Relaxed structures from a DFT study of P at the Σ7 (21-30)[0001] symmetric tilt grain boundary in hcp Ru

They can include metastable forms and reference structures, such as a clean host or a free molecule. Learned potentials proposed many of the starting structures, and made any amorphous part.

A slab (PRu108, net moment 4.7 μB), relaxed in r2SCAN with the first 16 atoms held:
109
Lattice="4.2623 7.1544 0 -4.2623 7.1544 0 0 0 36.46" pbc="T T F"
Ru 1.067 2.347 16.278
Ru 1.067 9.502 16.278
Ru -1.064 6.462 17.182
Ru 3.198 6.462 17.182
Ru 1.067 4.999 17.436
Ru 1.067 12.153 17.436
Ru -1.064 8.826 17.639
Ru 3.198 8.826 17.639
Ru 1.067 2.718 18.807
Ru -1.064 4.32 18.838
Ru 1.067 9.873 18.807
Ru -1.064 11.473 18.838
Ru -3.195 7.293 19.244
Ru 1.067 7.293 19.244
Ru -1.064 8.841 20.022
Ru 3.198 8.842 20.022
P -1.064 1.926 5.935
Ru -1.064 4.458 6.487
Ru -1.064 11.587 6.499
Ru 1.045 2.886 6.736
Ru 1.089 10.04 6.736
Ru 3.199 6.972 7.213
Ru -1.064 6.922 7.307
Ru -3.207 5.45 7.568
Ru 1.078 5.45 7.568
Ru -1.064 9.502 8.131
Ru -1.064 2.349 8.225
Ru -3.177 7.995 8.438
Ru 1.049 7.995 8.438
Ru -1.064 4.932 9.015
Ru -1.064 12.074 9.025
Ru 1.068 3.402 9.306
Ru 1.066 10.557 9.306
Ru -1.064 7.47 9.894
Ru 3.198 7.466 9.884
Ru -3.203 5.944 10.21
Ru 1.075 5.944 10.21
Ru -1.064 2.888 10.832
Ru -1.064 10.035 10.793
Ru -3.195 8.491 11.061
Ru 1.067 8.491 11.061
Ru -1.064 5.441 11.72
Ru 3.198 5.439 11.72
Ru 1.067 3.912 11.999
Ru 1.067 11.067 11.999
Ru -1.064 7.981 12.533
Ru 3.198 7.978 12.532
Ru -3.194 6.455 12.909
Ru 1.066 6.455 12.909
Ru -1.064 10.538 13.448
Ru -1.064 3.388 13.455
Ru 1.067 1.852 13.683
Ru 1.067 9.007 13.683
Ru -1.064 5.929 14.391
Ru 3.198 5.928 14.389
Ru 1.068 4.402 14.681
Ru 1.066 11.557 14.681
Ru -1.064 8.489 15.115
Ru 3.198 8.487 15.116
Ru -3.196 6.97 15.55
Ru 1.067 6.97 15.55
Ru -1.064 3.918 16.169
Ru -1.064 11.071 16.169
Ru 1.067 4.814 20.316
Ru 1.067 11.969 20.316
Ru -1.064 6.302 20.596
Ru 3.198 6.302 20.596
Ru 1.067 2.236 21.374
Ru 1.067 9.39 21.374
Ru -1.064 3.785 21.547
Ru -1.064 10.939 21.547
Ru -3.195 6.845 22.091
Ru 1.067 6.845 22.091
Ru -1.064 8.363 22.531
Ru 3.198 8.362 22.53
Ru 1.067 4.296 23.026
Ru 1.067 11.45 23.026
Ru -1.064 5.835 23.304
Ru 3.198 5.835 23.304
Ru -3.195 8.877 23.977
Ru 1.067 8.877 23.977
Ru -1.064 3.266 24.227
Ru -1.064 10.42 24.227
Ru -3.195 6.339 24.779
Ru 1.067 6.338 24.78
Ru 3.198 7.86 25.15
Ru -1.064 7.86 25.15
Ru 1.067 3.784 25.695
Ru 1.067 10.938 25.695
Ru -1.064 5.309 25.961
Ru -1.064 12.464 25.962
Ru -3.196 8.409 26.614
Ru 1.067 8.409 26.614
Ru -1.064 2.785 26.908
Ru -1.064 9.939 26.909
Ru -3.196 5.826 27.438
Ru 1.068 5.826 27.437
Ru -1.064 7.34 27.793
Ru 3.198 7.341 27.796
Ru 1.067 3.287 28.349
Ru 1.067 10.441 28.35
Ru -1.064 4.814 28.642
Ru -1.064 11.967 28.642
Ru -3.194 7.732 29.194
Ru 1.066 7.732 29.194
Ru -1.064 2.22 29.443
Ru -1.065 9.374 29.443
Ru -3.193 5.501 29.959
Ru 1.064 5.502 29.958

A slab (PRu108, net moment 3.4 μB), relaxed in r2SCAN with the first 16 atoms held:
109
Lattice="4.2623 7.1544 0 -4.2623 7.1544 0 0 0 36.46" pbc="T T F"
Ru 1.067 2.347 16.278
Ru 1.067 9.502 16.278
Ru -1.064 6.462 17.182
Ru 3.198 6.462 17.182
Ru 1.067 4.999 17.436
Ru 1.067 12.153 17.436
Ru -1.064 8.826 17.639
Ru 3.198 8.826 17.639
Ru 1.067 2.718 18.807
Ru -1.064 4.32 18.838
Ru 1.067 9.873 18.807
Ru -1.064 11.473 18.838
Ru -3.195 7.293 19.244
Ru 1.067 7.293 19.244
Ru -1.064 8.841 20.022
Ru 3.198 8.842 20.022
Ru -1.064 4.443 6.503
Ru -1.064 11.597 6.503
Ru 1.067 2.882 6.757
Ru 1.067 10.037 6.757
Ru -1.064 6.93 7.322
Ru 3.198 6.93 7.322
Ru -3.195 5.443 7.581
Ru 1.067 5.443 7.581
Ru -1.064 2.341 8.142
Ru -1.064 9.496 8.142
Ru -3.195 8.003 8.432
Ru 1.067 8.004 8.432
Ru -1.064 4.934 9.027
Ru -1.064 12.088 9.027
Ru 1.067 3.41 9.303
Ru 1.067 10.565 9.303
Ru -1.064 7.469 9.899
Ru 3.198 7.469 9.899
Ru -3.195 5.951 10.221
Ru 1.067 5.951 10.221
Ru -1.064 2.875 10.798
Ru -1.064 10.03 10.798
Ru -3.195 8.494 11.066
Ru 1.067 8.494 11.066
Ru -1.064 5.438 11.723
Ru 3.198 5.438 11.723
Ru 1.067 3.908 11.99
Ru 1.067 11.062 11.99
Ru -1.064 7.979 12.538
Ru 3.198 7.979 12.538
Ru -3.195 6.455 12.91
Ru 1.067 6.455 12.91
Ru -1.064 3.387 13.45
Ru -1.064 10.541 13.45
Ru 1.067 1.854 13.682
Ru 1.067 9.008 13.682
Ru -1.064 5.928 14.39
Ru 3.198 5.928 14.39
Ru 1.067 4.403 14.683
Ru 1.067 11.557 14.683
Ru -1.064 8.488 15.116
Ru 3.198 8.488 15.116
Ru -3.195 6.971 15.552
Ru 1.067 6.971 15.552
Ru -1.064 3.916 16.167
Ru -1.064 11.07 16.167
Ru 1.067 4.815 20.314
Ru 1.067 11.969 20.314
Ru -1.064 6.302 20.593
Ru 3.198 6.302 20.593
Ru 1.067 2.237 21.373
Ru 1.067 9.391 21.376
Ru -1.064 3.786 21.548
Ru -1.064 10.94 21.548
Ru -3.195 6.846 22.087
Ru 1.067 6.846 22.09
Ru -1.066 8.364 22.534
Ru 3.199 8.364 22.534
Ru 1.067 4.299 23.022
Ru 1.067 11.454 23.024
Ru -1.065 5.837 23.302
Ru 3.199 5.837 23.302
Ru -3.195 8.879 23.984
Ru 1.067 8.876 23.983
Ru -1.068 3.265 24.219
Ru -1.061 10.419 24.219
Ru -3.195 6.34 24.784
Ru 1.067 6.344 24.779
Ru -1.064 7.862 25.159
Ru 3.198 7.862 25.159
Ru 1.067 3.787 25.667
Ru 1.067 10.937 25.697
Ru -1.057 5.309 25.96
Ru -1.071 12.464 25.96
Ru -3.195 8.405 26.611
Ru 1.067 8.407 26.629
Ru -1.063 2.796 26.91
Ru -1.066 9.951 26.91
Ru -3.196 5.806 27.415
Ru 1.067 5.832 27.454
Ru -1.073 7.343 27.812
Ru 3.207 7.343 27.812
Ru 1.067 3.323 28.31
Ru 1.067 10.441 28.349
Ru -1.084 4.822 28.617
Ru -1.044 11.977 28.618
Ru 1.067 7.72 29.23
Ru -3.196 7.69 29.281
Ru -1.063 2.216 29.455
Ru -1.066 9.37 29.455
Ru 1.066 5.442 29.964
Ru -3.195 5.471 29.958
P 1.067 2.571 30.547

A slab (PRu108, net moment 4.4 μB), relaxed in r2SCAN with the first 16 atoms held:
109
Lattice="4.2623 7.1544 0 -4.2623 7.1544 0 0 0 36.46" pbc="T T F"
Ru 1.067 2.347 16.278
Ru 1.067 9.502 16.278
Ru -1.064 6.462 17.182
Ru 3.198 6.462 17.182
Ru 1.067 4.999 17.436
Ru 1.067 12.153 17.436
Ru -1.064 8.826 17.639
Ru 3.198 8.826 17.639
Ru 1.067 2.718 18.807
Ru -1.064 4.32 18.838
Ru 1.067 9.873 18.807
Ru -1.064 11.473 18.838
Ru -3.195 7.293 19.244
Ru 1.067 7.293 19.244
Ru -1.064 8.841 20.022
Ru 3.198 8.842 20.022
P 1.067 4.674 5.337
Ru -1.044 4.434 6.465
Ru -1.084 11.588 6.465
Ru 1.067 2.814 6.763
Ru 1.067 10.056 6.762
Ru -1.087 6.959 7.32
Ru 3.221 6.959 7.32
Ru -3.195 5.427 7.57
Ru 1.067 5.473 7.579
Ru -1.053 2.341 8.138
Ru -1.076 9.495 8.138
Ru 1.067 8.009 8.426
Ru -3.195 7.979 8.453
Ru -1.056 4.948 9.015
Ru -1.072 12.102 9.015
Ru 1.067 3.409 9.308
Ru 1.067 10.574 9.288
Ru -1.062 7.466 9.901
Ru 3.196 7.466 9.901
Ru -3.195 5.943 10.216
Ru 1.067 5.951 10.239
Ru -1.064 2.88 10.79
Ru -1.065 10.034 10.79
Ru -3.195 8.493 11.066
Ru 1.067 8.499 11.058
Ru -1.066 5.436 11.723
Ru 3.2 5.436 11.723
Ru 1.067 3.908 11.99
Ru 1.067 11.059 11.989
Ru -1.064 7.982 12.537
Ru 3.198 7.982 12.537
Ru -3.195 6.454 12.907
Ru 1.067 6.455 12.907
Ru -1.063 3.384 13.448
Ru -1.065 10.539 13.448
Ru 1.067 1.852 13.684
Ru 1.067 9.008 13.682
Ru -1.064 5.928 14.386
Ru 3.198 5.928 14.386
Ru 1.067 4.403 14.682
Ru 1.067 11.556 14.679
Ru -1.064 8.486 15.117
Ru 3.198 8.486 15.117
Ru -3.195 6.97 15.552
Ru 1.067 6.97 15.55
Ru -1.065 3.916 16.166
Ru -1.064 11.071 16.166
Ru 1.067 4.814 20.316
Ru 1.067 11.969 20.316
Ru -1.064 6.302 20.596
Ru 3.198 6.302 20.596
Ru 1.067 2.236 21.374
Ru 1.067 9.39 21.374
Ru -1.064 3.785 21.547
Ru -1.064 10.939 21.547
Ru -3.195 6.845 22.091
Ru 1.067 6.845 22.091
Ru -1.064 8.362 22.53
Ru 3.198 8.362 22.53
Ru 1.067 4.296 23.026
Ru 1.067 11.45 23.026
Ru -1.064 5.835 23.304
Ru 3.198 5.835 23.304
Ru -3.196 8.877 23.977
Ru 1.067 8.877 23.977
Ru -1.064 3.266 24.227
Ru -1.064 10.42 24.227
Ru -3.196 6.338 24.78
Ru 1.067 6.338 24.78
Ru -1.064 7.86 25.15
Ru 3.198 7.86 25.15
Ru 1.067 3.783 25.695
Ru 1.067 10.938 25.695
Ru -1.064 5.309 25.961
Ru -1.064 12.463 25.961
Ru -3.195 8.409 26.614
Ru 1.067 8.409 26.614
Ru -1.064 2.785 26.908
Ru -1.064 9.939 26.908
Ru -3.195 5.826 27.437
Ru 1.067 5.826 27.437
Ru -1.064 7.34 27.795
Ru 3.198 7.34 27.794
Ru 1.067 3.287 28.35
Ru 1.067 10.441 28.351
Ru -1.064 4.813 28.643
Ru -1.064 11.967 28.642
Ru -3.195 7.731 29.194
Ru 1.067 7.731 29.194
Ru -1.064 2.219 29.443
Ru -1.065 9.374 29.443
Ru -3.196 5.501 29.958
Ru 1.067 5.501 29.958
